Relaxed structures: Pm-3m TbHg(110) on P-4m2 CdZnTe2(100) [zincblende (110)]

3 cells of TbHg(110) on 2 of CdZnTe2(100), with [1-11] along [001]; the film is strained by −0.3% and −2.1% in the plane and +1.2% along its normal. The learned potential PET-MAD placed the film on the substrate, for up to three pairs of terminations. DFT then relaxed up to 6 Å on each side of the interface, with the rest of the substrate held and the rest of the film rigid, and the same atoms of each slab alone.

The interface (10 Cd, 15 Hg, 15 Tb, 20 Te and 10 Zn atoms), relaxed in r2SCAN+rVV10:
70
Lattice="0 6.3806 0 -8.861 0 0 0 0 48" pbc="T T F"
Te -4.432 1.645 7.317
Te -0.002 1.645 7.317
Zn -6.649 2.778 8.106
Zn -2.219 2.778 8.106
Cd -8.86 0.088 9.661
Cd -4.429 0.088 9.661
Te -6.646 4.718 9.83
Te -2.216 4.718 9.83
Te -4.431 1.727 11.985
Te 0 1.727 11.985
Zn -6.646 3.19 11.985
Zn -2.215 3.19 11.985
Cd -4.431 0 14.201
Cd 0 0 14.201
Te -6.646 4.653 14.201
Te -2.215 4.653 14.201
Te -4.431 1.727 16.416
Te 0 1.727 16.416
Zn -6.646 3.19 16.416
Zn -2.215 3.19 16.416
Cd -4.431 0 18.631
Cd 0 0 18.631
Te -6.646 4.653 18.631
Te -2.215 4.653 18.631
Te -4.431 1.727 20.846
Te 0 1.727 20.846
Zn -6.646 3.19 20.846
Zn -2.215 3.19 20.846
Te -2.202 4.687 23.027
Cd -4.465 6.338 23.037
Cd -8.828 0.016 23.068
Te -6.665 4.623 23.083
Zn -2.236 3.118 25.136
Te -4.463 1.711 25.233
Te -8.857 1.699 25.303
Zn -6.663 3.214 25.345
Te -2.22 4.362 27.469
Te -6.499 4.801 27.567
Cd -0.281 0.213 27.732
Cd -4.179 0.515 27.73
Tb -4.223 4.429 29.849
Tb -1.232 2.478 29.908
Tb -7.06 0.323 30.049
Hg -7.177 3.463 30.337
Hg -4.109 1.288 30.383
Hg -1.182 5.721 30.409
Hg -5.618 5.551 32.563
Hg -8.63 1.272 32.733
Hg -2.68 3.407 32.677
Tb -2.708 0.195 32.833
Tb -5.638 2.399 32.784
Tb -8.603 4.49 32.773
Tb -7.118 0.249 35.354
Hg -4.164 1.312 35.354
Tb -1.21 2.376 35.354
Hg -7.118 3.439 35.354
Tb -4.164 4.503 35.354
Hg -1.21 5.566 35.354
Tb -2.69 0.243 37.984
Hg -8.6 1.318 38.022
Tb -5.643 2.37 37.984
Hg -2.693 3.445 38.022
Tb -8.597 4.497 37.984
Hg -5.647 5.572 38.022
Tb -7.127 0.25 40.635
Tb -1.22 2.377 40.635
Tb -4.173 4.504 40.635
Hg -4.174 1.312 40.653
Hg -7.127 3.439 40.653
Hg -1.22 5.566 40.653

The strained slab of Pm-3m TbHg(110) alone (15 Hg and 15 Tb atoms), relaxed in r2SCAN+rVV10:
30
Lattice="0 6.3806 0 -8.861 0 0 0 0 24" pbc="T T F"
Tb -7.128 0.232 6.788
Tb -1.22 2.359 6.788
Tb -4.174 4.486 6.788
Hg -4.174 1.296 6.87
Hg -7.128 3.422 6.87
Hg -1.22 5.549 6.87
Hg -8.604 1.296 9.326
Hg -2.697 3.423 9.326
Hg -5.65 5.549 9.326
Tb -2.696 0.232 9.421
Tb -5.65 2.358 9.421
Tb -8.603 4.485 9.421
Tb -7.126 0.231 12.001
Hg -4.172 1.295 12.001
Tb -1.218 2.358 12.001
Hg -7.126 3.422 12.001
Tb -4.172 4.485 12.001
Hg -1.218 5.549 12.001
Tb -2.698 0.225 14.631
Tb -5.651 2.352 14.631
Tb -8.605 4.479 14.631
Hg -8.608 1.301 14.669
Hg -2.701 3.428 14.669
Hg -5.655 5.554 14.669
Tb -7.135 0.233 17.282
Hg -4.182 1.295 17.3
Tb -1.228 2.36 17.282
Hg -7.136 3.422 17.3
Tb -4.181 4.487 17.282
Hg -1.228 5.548 17.3

The interface (10 Cd, 15 Hg, 15 Tb, 20 Te and 10 Zn atoms), relaxed in r2SCAN+rVV10:
70
Lattice="0 6.3806 0 -8.861 0 0 0 0 48" pbc="T T F"
Te -6.65 4.465 7.425
Te -2.219 4.465 7.425
Cd -4.434 5.92 8.145
Cd -0.004 5.92 8.145
Zn -6.648 3.23 9.731
Zn -2.218 3.23 9.731
Te -4.434 1.747 9.79
Te -0.003 1.747 9.79
Cd -4.431 0 11.994
Cd 0 0 11.994
Te -6.646 4.653 11.994
Te -2.215 4.653 11.994
Te -4.431 1.727 14.21
Te 0 1.727 14.21
Zn -6.646 3.19 14.21
Zn -2.215 3.19 14.21
Cd -4.431 0 16.425
Cd 0 0 16.425
Te -6.646 4.653 16.425
Te -2.215 4.653 16.425
Te -4.431 1.727 18.64
Te 0 1.727 18.64
Zn -6.646 3.19 18.64
Zn -2.215 3.19 18.64
Cd -4.431 0 20.856
Cd 0 0 20.856
Te -6.646 4.653 20.856
Te -2.215 4.653 20.856
Te -4.426 1.753 23.047
Te -0.008 1.68 23.11
Zn -6.676 3.157 23.056
Zn -2.185 3.186 23.055
Cd -4.433 6.289 25.128
Te -6.671 4.644 25.258
Te -2.217 4.592 25.287
Cd -0.043 6.365 25.364
Te -4.378 1.455 27.483
Te -8.71 1.809 27.582
Zn -6.489 3.686 27.709
Zn -2.446 3.492 27.759
Tb -6.396 1.432 29.819
Tb -3.388 5.835 29.761
Tb -0.381 3.764 29.927
Hg -6.267 4.635 30.166
Hg -0.505 0.495 30.259
Hg -3.338 2.721 30.317
Hg -7.804 2.574 32.444
Hg -4.835 0.457 32.575
Tb -1.914 1.505 32.682
Tb -4.887 3.626 32.699
Hg -1.939 4.665 32.658
Tb -7.79 5.777 32.662
Hg -0.427 0.459 35.245
Tb -6.334 1.523 35.245
Hg -3.381 2.586 35.245
Tb -0.427 3.65 35.245
Hg -6.334 4.713 35.245
Tb -3.381 5.776 35.245
Hg -4.864 0.465 37.913
Tb -1.906 1.516 37.876
Hg -7.817 2.592 37.913
Tb -4.86 3.643 37.876
Hg -1.91 4.719 37.913
Tb -7.814 5.77 37.876
Hg -0.437 0.459 40.544
Tb -6.344 1.524 40.526
Hg -3.391 2.586 40.544
Tb -0.436 3.651 40.526
Hg -6.344 4.713 40.544
Tb -3.39 5.778 40.526
